Relaxed structures: Pmn21 Cu2HgSiS4(110) on Pmc21 AlGaN2(010) [wurtzite (10-10)]

1 cell of Cu2HgSiS4(110) on 4 of AlGaN2(010), with [001] along [100]; the film is strained by +2.4% and +0.5% in the plane and −1.5% along its normal. The learned potential PET-MAD placed the film on the substrate, for up to three pairs of terminations. DFT then relaxed up to 6 Å on each side of the interface, with the rest of the substrate held and the rest of the film rigid, and the same atoms of each slab alone.

The interface (32 Al, 20 Cu, 32 Ga, 10 Hg, 64 N, 40 S and 10 Si atoms), relaxed in r2SCAN+rVV10:
208
Lattice="6.2829 0 0 0 10.1755 0 0 0 60.48" pbc="T T F"
N 0 1.965 7.912
N 3.142 1.965 7.912
N 0 7.053 7.912
N 3.142 7.053 7.912
Ga 0 0.17 8.125
Ga 3.141 0.17 8.125
Ga 0 5.258 8.125
Ga 3.141 5.258 8.125
Al 1.572 2.531 8.674
Al 4.713 2.531 8.674
Al 1.572 7.619 8.674
Al 4.713 7.619 8.674
N 1.571 4.422 8.781
N 4.713 4.422 8.781
N 1.571 9.51 8.781
N 4.713 9.51 8.781
N 1.57 1.895 10.516
N 4.712 1.895 10.516
N 1.57 6.983 10.516
N 4.712 6.983 10.516
Al 1.571 0.012 10.6
Al 4.712 0.012 10.6
Al 1.571 5.1 10.6
Al 4.712 5.1 10.6
Ga -0.001 2.53 11.444
Ga 3.141 2.53 11.444
N 0 4.499 11.425
N 3.141 4.499 11.425
Ga -0.001 7.618 11.444
Ga 3.141 7.618 11.444
N 0 9.587 11.425
N 3.141 9.587 11.425
Ga 0 0.002 13.283
Ga 3.142 0.002 13.283
N 0 1.963 13.312
N 3.142 1.963 13.312
Ga 0 5.09 13.283
Ga 3.142 5.09 13.283
N 0 7.051 13.312
N 3.142 7.051 13.312
Al 1.571 2.544 14.184
Al 4.712 2.544 14.184
N 1.571 4.433 14.222
N 4.712 4.433 14.222
Al 1.571 7.632 14.184
Al 4.712 7.632 14.184
N 1.571 9.52 14.222
N 4.712 9.52 14.222
N 1.571 1.889 15.95
N 4.712 1.889 15.95
N 1.571 6.976 15.95
N 4.712 6.976 15.95
Al 1.571 0 15.987
Al 4.712 0 15.987
Al 1.571 5.088 15.987
Al 4.712 5.088 15.987
Ga 0 2.546 16.888
Ga 3.142 2.546 16.888
N 0 4.507 16.859
N 3.142 4.507 16.859
Ga 0 7.634 16.888
Ga 3.142 7.634 16.888
N 0 9.595 16.859
N 3.142 9.595 16.859
Ga 0 0.002 18.718
Ga 3.142 0.002 18.718
N 0 1.963 18.747
N 3.142 1.963 18.747
Ga 0 5.09 18.718
Ga 3.142 5.09 18.718
N 0 7.051 18.747
N 3.142 7.051 18.747
Al 1.571 2.544 19.619
Al 4.712 2.544 19.619
Al 1.571 7.632 19.619
Al 4.712 7.632 19.619
N 1.571 4.433 19.657
N 4.712 4.433 19.657
N 1.571 9.52 19.657
N 4.712 9.52 19.657
Al 1.571 0 21.422
Al 4.712 0 21.422
N 1.571 1.889 21.385
N 4.712 1.889 21.385
Al 1.571 5.088 21.422
Al 4.712 5.088 21.422
N 1.571 6.976 21.385
N 4.712 6.976 21.385
Ga 0 2.546 22.323
Ga 3.142 2.546 22.323
N 0 4.507 22.294
N 3.142 4.507 22.294
Ga 0 7.634 22.323
Ga 3.142 7.634 22.323
N 0 9.595 22.294
N 3.142 9.595 22.294
Ga 0 0.009 24.139
Ga 3.141 10.172 24.136
N 3.145 1.96 24.172
N 6.28 1.968 24.179
Ga 0.004 5.087 24.157
Ga 3.151 5.08 24.182
N 3.138 7.045 24.204
N 6.281 7.047 24.177
Al 1.58 2.574 25.015
Al 4.703 2.572 25.032
Al 1.553 7.625 25.047
Al 4.723 7.623 25.045
N 1.567 9.513 25.049
N 1.56 4.455 25.098
N 4.741 4.451 25.112
N 4.715 9.515 25.05
Al 1.597 0.007 26.807
Al 4.69 0.003 26.807
N 1.587 1.883 26.771
N 4.69 1.884 26.813
Al 1.594 5.052 26.943
N 1.503 6.96 26.874
N 4.761 6.956 26.852
Al 4.725 5.05 26.969
Ga 0.01 2.624 27.523
Ga 3.138 7.615 27.561
N 3.144 9.484 27.576
N 0.008 9.673 27.606
Ga 3.124 2.624 27.728
N 3.155 4.473 27.658
N 0.033 4.47 27.815
Ga 6.267 7.743 27.775
Hg 6.086 0.544 29.536
Cu 3.048 9.113 29.516
S 2.785 1.27 29.674
Cu 0.468 4.066 29.729
S 5.55 8.131 30.012
S 2.589 4.342 30.931
S 5.704 2.384 31.11
Si 3.454 2.5 31.242
S 2.527 7.862 31.351
Si 0.4 7.732 31.769
S 5.929 5.787 32.099
Cu 3.644 5.956 32.164
Cu 0.488 1.404 32.925
S 2.79 1.534 33.025
S 6.216 9.273 33.216
Hg 3.659 9.268 33.289
Hg 0.591 5.033 34.33
S 3.116 5.151 34.308
Cu 3.651 2.88 34.644
S 5.933 2.659 34.688
Cu 0.5 8.632 35.395
S 2.783 8.474 35.595
Si 3.614 6.509 35.888
S 5.751 6.669 36.016
S 2.608 1.845 36.419
Si 0.471 2 36.555
S 5.925 0.035 36.853
Cu 3.645 10.065 37.053
Cu 0.51 5.634 37.787
S 2.795 5.845 37.755
S 6.236 3.41 38.101
Hg 3.688 3.43 38.15
Hg 0.547 9.316 39.128
S 3.093 9.353 39.167
S 5.933 6.909 39.515
Cu 3.651 7.13 39.472
Cu 0.5 2.707 40.222
S 2.783 2.549 40.422
Si 3.614 0.583 40.716
S 5.751 0.743 40.843
S 2.608 6.095 41.246
Si 0.471 6.25 41.382
S 5.925 4.286 41.681
Cu 3.645 4.14 41.88
Cu 0.51 9.884 42.614
S 2.795 10.095 42.582
S 6.236 7.66 42.929
Hg 3.688 7.68 42.977
Hg 0.547 3.391 43.955
S 3.093 3.428 43.994
S 5.933 0.984 44.342
Cu 3.651 1.205 44.299
Cu 0.5 6.957 45.049
S 2.783 6.799 45.249
Si 3.614 4.833 45.543
S 5.751 4.994 45.671
S 2.608 0.169 46.074
Si 0.471 0.324 46.21
S 5.925 8.536 46.508
Cu 3.645 8.39 46.708
Cu 0.51 3.959 47.442
S 2.795 4.17 47.409
S 6.233 1.74 47.745
Hg 3.7 1.782 47.755
Hg 0.523 7.603 48.779
S 3.09 7.65 48.791
S 5.933 5.199 49.164
Cu 3.639 5.429 49.194
Cu 0.387 1.131 49.906
S 2.685 0.829 49.98
Si 3.566 9.088 50.343
S 5.695 9.298 50.506
Cu 3.86 2.494 50.848
S 2.6 4.348 50.971
Si 0.438 4.474 51.051
S 5.964 2.573 51.509
Cu 0.607 7.823 51.659
Hg 3.893 6.262 52.07
S 2.702 8.442 52.188
S 6.271 5.884 52.608

The strained slab of Pmn21 Cu2HgSiS4(110) alone (20 Cu, 10 Hg, 40 S and 10 Si atoms), relaxed in r2SCAN+rVV10:
80
Lattice="6.2829 0 0 0 10.1755 0 0 0 38.4" pbc="T T F"
S 3.138 0.974 7.624
S 5.856 8.584 8.055
Hg 0.777 0.574 8.181
Cu 3.757 9.208 8.579
S 2.846 4.276 8.77
Si 3.59 2.363 9.206
S 5.757 2.482 9.274
Cu 0.734 4.331 9.401
S 2.566 7.734 9.729
Si 0.427 7.94 9.904
Cu 3.566 5.757 10.345
S 5.851 6.011 10.255
Cu 0.508 1.423 11.055
S 2.805 1.636 11.087
Hg 3.665 9.395 11.476
S 6.236 9.368 11.459
Hg 0.567 5.062 12.489
S 3.1 5.118 12.496
S 5.946 2.671 12.841
Cu 3.663 2.892 12.798
Cu 0.513 8.644 13.548
S 2.796 8.486 13.748
Si 3.626 6.52 14.042
S 5.764 6.681 14.17
S 2.621 1.856 14.573
Si 0.484 2.011 14.709
S 5.938 0.047 15.007
Cu 3.657 10.077 15.206
Cu 0.522 5.646 15.94
S 2.808 5.857 15.908
Hg 3.7 3.442 16.304
S 6.248 3.421 16.255
Hg 0.559 9.328 17.281
S 3.105 9.365 17.32
Cu 3.663 7.142 17.625
S 5.946 6.921 17.669
Cu 0.513 2.719 18.375
S 2.796 2.561 18.576
Si 3.626 0.595 18.869
S 5.764 0.755 18.997
S 2.621 6.106 19.4
Si 0.484 6.261 19.536
S 5.938 4.297 19.834
Cu 3.657 4.152 20.034
S 2.808 10.107 20.735
Cu 0.522 9.896 20.768
Hg 3.7 7.692 21.131
S 6.248 7.671 21.082
Hg 0.559 3.402 22.109
S 3.105 3.44 22.148
S 5.946 0.996 22.496
Cu 3.663 1.216 22.453
Cu 0.513 6.969 23.203
S 2.796 6.811 23.403
Si 3.626 4.845 23.697
S 5.764 5.005 23.824
S 2.621 0.181 24.227
Si 0.484 0.336 24.363
S 5.938 8.548 24.662
Cu 3.657 8.402 24.861
Cu 0.522 3.97 25.595
S 2.808 4.182 25.563
Hg 3.713 1.793 25.909
S 6.246 1.752 25.898
Hg 0.536 7.615 26.933
S 3.103 7.662 26.945
S 5.946 5.211 27.317
Cu 3.652 5.441 27.347
S 2.697 0.841 28.133
Cu 0.4 1.142 28.059
Si 3.579 9.099 28.496
S 5.708 9.31 28.659
Cu 3.873 2.506 29.001
S 2.613 4.36 29.125
Si 0.451 4.486 29.204
S 5.977 2.584 29.662
Cu 0.619 7.835 29.813
Hg 3.906 6.274 30.224
S 2.715 8.454 30.341
S 0.001 5.896 30.761
